Relaxed point defects in PbS (Fm-3m)

Each is one defect in a periodic cell, named by the atoms that it adds and removes. Nearby atoms may have rearranged, and its site needn't be the most stable one. Unless it was free, the lattice is the bulk crystal's, which may come from another functional.

One interstitial P atom (PPb27S27, charge +2, atomic moments summing to 0.4 μB), loosely relaxed in r2SCAN+rVV10:
55
Lattice="8.9121 0 -8.9121 0 8.9121 -8.9121 8.9121 8.9121 0" pbc="T T T"
Pb 14.875 14.902 -17.762
S 11.644 11.61 -15.087
S 8.796 8.841 -14.873
Pb 8.873 11.77 -14.926
S 14.827 14.851 -14.437
P 13.596 13.653 -13.141
S 11.875 8.883 -11.979
S 9.18 5.919 -11.942
Pb 9.004 8.941 -11.884
S 5.919 9.244 -11.903
Pb 11.699 11.659 -11.89
S 8.913 11.872 -11.921
S 14.884 12.53 -11.859
Pb 8.981 14.899 -11.862
S 12.304 14.853 -11.909
Pb 14.947 8.985 -11.79
Pb 6.459 6.434 -11.369
S 11.842 11.813 -9.051
S 8.844 2.942 -8.977
S 11.87 5.886 -8.999
S 2.949 8.844 -9.025
Pb 2.899 11.769 -8.95
Pb 8.936 5.896 -8.889
S 8.874 8.883 -8.949
Pb 11.891 8.872 -8.919
S 14.823 8.932 -8.906
Pb 8.926 11.842 -8.9
S 5.903 11.875 -8.912
S 8.89 14.821 -8.933
Pb 11.87 14.782 -8.915
Pb 8.921 17.795 -8.903
Pb 5.92 2.973 -8.805
Pb 5.942 8.941 -8.823
S 5.88 5.924 -8.652
Pb 11.595 5.883 -6.231
Pb 5.935 11.66 -6.127
S 5.8 2.937 -5.962
S 2.881 5.769 -6.033
S 8.826 5.882 -5.954
S 11.784 8.731 -6.038
Pb 2.888 8.831 -6.024
S 5.84 8.883 -5.951
S 8.771 11.81 -5.981
Pb 11.834 11.794 -5.991
Pb 8.913 14.783 -5.957
Pb 5.908 0.053 -5.874
Pb 5.872 5.924 -5.86
Pb 8.906 8.871 -5.936
S 2.953 2.934 -3.112
Pb 3.035 0.051 -3.004
Pb 0.11 2.968 -2.991
Pb 5.954 3.064 -2.957
Pb 3.059 5.918 -3.043
S 8.92 8.928 -3
S 6.16 6.216 -2.761

One interstitial Co atom (CoPb27S27, charge +3, atomic moments summing to 2 μB), relaxed in r2SCAN+rVV10:
55
Lattice="8.9121 0 -8.9121 0 8.9121 -8.9121 8.9121 8.9121 0" pbc="T T T"
Pb 11.85 8.913 -14.873
Pb 8.892 11.843 -14.861
S 8.907 8.89 -14.826
S 11.957 12.042 -14.733
S 14.671 14.657 -14.66
Co 13.282 13.301 -13.268
S 11.983 14.753 -11.966
S 8.982 5.927 -11.891
S 11.885 8.822 -11.859
Pb 8.894 8.902 -11.889
Pb 14.844 8.924 -11.876
S 5.948 8.981 -11.857
S 8.871 11.889 -11.866
S 14.749 12.048 -11.94
Pb 8.921 14.848 -11.866
Pb 6.149 6.134 -11.689
Pb 11.649 11.611 -11.668
S 11.916 5.932 -8.977
S 8.919 2.983 -8.897
Pb 8.9 5.928 -8.905
S 2.983 8.897 -8.893
Pb 5.92 8.909 -8.907
S 8.92 8.892 -8.895
Pb 11.863 8.895 -8.913
S 14.856 8.899 -8.884
Pb 2.949 11.847 -8.923
Pb 14.84 11.845 -8.911
S 5.945 11.904 -8.945
Pb 8.892 11.86 -8.904
S 11.89 11.895 -8.87
S 8.931 14.837 -8.908
Pb 11.855 14.846 -8.934
Pb 5.947 14.858 -8.912
S 5.948 5.931 -8.83
Pb 11.687 6.126 -6.156
Pb 6.108 11.667 -6.125
Pb 14.837 8.893 -5.954
Pb 8.901 14.854 -5.962
S 5.943 2.896 -5.936
Pb 5.925 5.924 -5.936
S 8.831 5.924 -5.921
S 2.906 5.977 -5.948
S 5.936 8.784 -5.91
Pb 8.886 8.899 -5.947
S 11.881 8.979 -5.922
S 8.949 11.896 -5.92
Pb 11.87 11.862 -5.939
Pb 5.915 2.954 -2.983
Pb 2.977 5.916 -2.991
S 8.918 8.891 -2.956
Pb 11.867 8.891 -2.984
Pb 8.897 11.85 -2.973
S 2.947 2.947 -2.943
S 5.96 5.982 -2.904
Pb 8.898 8.906 -0.011

One interstitial Co atom (CoPb27S27, charge +1, atomic moments summing to 1.9 μB), relaxed in r2SCAN+rVV10:
55
Lattice="8.9121 0 -8.9121 0 8.9121 -8.9121 8.9121 8.9121 0" pbc="T T T"
Pb 14.839 14.838 -17.819
Pb 17.775 14.826 -14.87
S 8.931 8.887 -14.819
S 12.007 12.004 -14.741
S 14.757 14.665 -14.715
Co 13.144 13.504 -13.16
S 14.767 12.042 -11.969
S 9.018 5.923 -11.873
S 11.916 8.788 -11.858
Pb 8.872 8.893 -11.915
S 5.975 9.018 -11.855
S 8.847 11.876 -11.86
S 11.938 14.855 -11.866
Pb 6.136 6.083 -11.735
Pb 11.691 11.615 -11.723
S 11.921 5.929 -8.964
S 5.958 11.872 -8.984
S 8.934 2.97 -8.897
Pb 8.881 5.912 -8.92
S 3.002 8.897 -8.887
Pb 5.903 8.911 -8.916
S 8.941 8.893 -8.884
Pb 11.858 8.88 -8.927
S 14.88 8.888 -8.881
Pb 8.87 11.855 -8.913
Pb 14.832 11.851 -8.925
S 8.945 14.837 -8.893
Pb 11.847 14.834 -8.904
S 5.973 5.912 -8.816
S 11.903 11.871 -8.838
Pb 11.701 6.081 -6.166
S 6.019 2.844 -5.991
Pb 8.882 2.932 -5.963
Pb 2.939 8.898 -5.97
Pb 8.856 8.899 -5.963
Pb 14.817 8.874 -5.963
Pb 5.989 11.78 -6.018
Pb 5.891 5.893 -5.936
S 8.848 5.918 -5.926
S 2.916 6.003 -5.945
S 5.954 8.762 -5.904
S 11.903 8.985 -5.928
S 9.006 11.876 -5.916
Pb 11.864 11.885 -5.944
Pb 5.899 2.979 -2.992
Pb 2.963 5.884 -3.003
Pb 8.875 5.931 -2.975
Pb 5.922 8.91 -2.99
Pb 11.843 8.913 -2.995
Pb 8.882 11.86 -2.994
S 2.932 2.926 -2.91
S 5.998 6.032 -2.878
S 8.943 8.897 -2.943
Pb 2.955 2.941 -0.014
Pb 8.885 8.897 -0.024

One interstitial Co atom (CoPb27S27, charge -1), loosely relaxed in r2SCAN+rVV10:
55
Lattice="8.9121 0 -8.9121 0 8.9121 -8.9121 8.9121 8.9121 0" pbc="T T T"
S 8.92 8.886 -14.85
Pb 11.887 8.943 -14.849
Pb 8.924 11.858 -14.845
S 11.981 12.048 -14.759
S 14.823 14.752 -14.811
Pb 14.831 17.78 -14.844
Co 13.325 13.816 -13.412
S 14.755 12.037 -11.979
S 9.054 5.892 -11.891
S 11.879 8.792 -11.878
Pb 8.94 8.889 -11.898
Pb 14.852 8.939 -11.883
S 5.925 9.058 -11.899
S 8.805 11.824 -11.891
Pb 11.86 11.88 -11.852
Pb 8.918 14.823 -11.877
S 11.926 14.754 -11.914
Pb 11.897 17.783 -11.905
Pb 6.077 6.089 -11.753
S 11.917 5.899 -9.062
S 5.933 11.824 -9.016
S 8.912 2.965 -8.914
Pb 8.913 5.912 -8.913
S 2.973 8.886 -8.906
Pb 5.931 8.892 -8.889
S 8.919 8.899 -8.907
Pb 11.894 8.894 -8.94
S 14.858 8.882 -8.918
Pb 2.981 11.862 -8.899
Pb 8.922 11.856 -8.903
Pb 14.861 11.86 -8.914
Pb 5.947 14.823 -8.906
S 8.918 14.846 -8.905
Pb 11.879 14.817 -8.928
Pb 8.91 17.806 -8.911
S 5.934 5.89 -8.773
S 11.888 11.828 -8.799
Pb 11.698 6.107 -6.124
S 6.037 2.832 -6.03
S 2.874 6.062 -6.039
Pb 5.974 11.882 -5.966
Pb 2.988 3.003 -5.924
Pb 5.893 5.887 -5.902
S 8.758 5.898 -5.91
S 5.948 8.79 -5.944
Pb 8.885 8.897 -5.933
S 11.902 9.059 -5.927
S 9.027 11.833 -5.937
Pb 8.898 14.819 -5.944
Pb 5.931 3.007 -2.982
Pb 3.012 5.891 -3.016
S 8.905 8.883 -2.965
Pb 8.914 11.864 -2.963
S 2.88 2.832 -2.878
S 6.04 6.056 -2.874

One interstitial Co atom (CoPb27S27, atomic moments summing to 1.5 μB), loosely relaxed in r2SCAN+rVV10:
55
Lattice="8.9121 0 -8.9121 0 8.9121 -8.9121 8.9121 8.9121 0" pbc="T T T"
Pb 14.804 17.741 -14.863
S 8.93 8.896 -14.812
S 11.992 11.99 -14.781
S 14.802 14.702 -14.782
Co 13.148 13.635 -13.36
S 14.745 12.074 -11.96
Pb 8.882 8.893 -11.895
Pb 14.83 8.908 -11.893
Pb 17.783 11.849 -11.886
Pb 8.894 14.827 -11.866
S 11.923 14.832 -11.858
S 9.005 5.905 -11.823
S 11.899 8.839 -11.84
S 5.957 9.027 -11.847
Pb 11.74 11.696 -11.763
S 8.861 11.843 -11.848
Pb 6.141 6.067 -11.724
S 11.983 5.909 -8.982
S 5.951 11.846 -8.961
S 8.927 2.961 -8.879
Pb 8.89 5.918 -8.901
S 2.997 8.889 -8.875
Pb 5.914 8.897 -8.902
S 8.937 8.923 -8.869
Pb 11.86 8.887 -8.938
S 14.877 8.897 -8.877
Pb 2.957 11.843 -8.914
Pb 8.873 11.853 -8.911
Pb 14.839 11.857 -8.935
Pb 5.954 14.827 -8.891
S 8.97 14.838 -8.856
Pb 11.867 14.825 -8.939
S 5.997 5.917 -8.846
S 11.899 11.83 -8.844
Pb 11.586 6.108 -6.237
S 6.002 2.837 -5.972
Pb 2.942 8.895 -5.965
Pb 5.995 11.805 -6.027
Pb 8.87 14.821 -5.962
Pb 8.872 2.931 -5.943
Pb 5.896 5.898 -5.934
S 2.932 5.99 -5.935
S 5.956 8.793 -5.903
Pb 8.838 8.887 -5.946
S 11.899 8.964 -5.912
S 8.996 11.846 -5.898
Pb 11.863 11.869 -5.948
S 8.816 5.91 -5.843
Pb 5.902 2.979 -2.982
Pb 2.971 5.887 -3.007
Pb 11.849 8.866 -3.003
S 2.927 2.913 -2.918
S 5.989 6.049 -2.911
S 8.932 8.895 -2.932
Pb 8.882 8.879 -0.014

One interstitial Co atom (CoPb27S27, charge +2, atomic moments summing to 2.7 μB), relaxed in r2SCAN+rVV10:
55
Lattice="8.9121 0 -8.9121 0 8.9121 -8.9121 8.9121 8.9121 0" pbc="T T T"
Pb 11.84 8.914 -14.881
Pb 17.794 14.848 -14.876
S 8.915 8.905 -14.818
S 11.988 12.046 -14.723
S 14.708 14.646 -14.681
Co 13.316 13.325 -13.288
S 11.999 14.712 -11.964
S 8.993 5.929 -11.862
S 11.896 8.798 -11.853
Pb 8.881 8.895 -11.904
Pb 14.835 8.928 -11.888
S 14.756 12.06 -11.949
Pb 8.912 14.85 -11.877
S 5.965 9.034 -11.84
S 8.853 11.876 -11.846
Pb 6.147 6.154 -11.689
Pb 11.639 11.617 -11.671
S 11.902 5.93 -8.972
S 5.958 11.882 -8.954
S 8.923 2.975 -8.89
Pb 8.889 5.917 -8.907
Pb 14.849 5.944 -8.907
S 2.993 8.906 -8.893
Pb 5.903 8.902 -8.915
S 8.93 8.901 -8.88
Pb 11.854 8.877 -8.922
S 14.869 8.909 -8.874
Pb 17.797 8.906 -8.927
Pb 8.878 11.863 -8.909
Pb 14.828 11.86 -8.925
S 8.932 14.842 -8.894
Pb 11.852 14.84 -8.939
S 5.957 5.932 -8.813
S 11.884 11.875 -8.845
Pb 11.679 6.123 -6.152
Pb 6.104 11.668 -6.14
S 5.982 2.843 -5.961
Pb 8.889 2.941 -5.952
S 2.884 6.029 -5.984
Pb 8.872 8.884 -5.953
Pb 14.82 8.872 -5.959
Pb 5.911 5.906 -5.938
S 8.827 5.927 -5.917
S 5.946 8.772 -5.905
S 11.883 9.016 -5.924
S 8.965 11.88 -5.923
Pb 11.858 11.881 -5.943
Pb 5.904 2.98 -2.986
Pb 2.964 5.903 -2.992
Pb 11.855 8.869 -2.994
Pb 8.887 11.861 -2.98
S 2.929 2.88 -2.914
S 6.009 6.045 -2.87
S 8.935 8.905 -2.944
Pb 2.943 2.944 -0.012
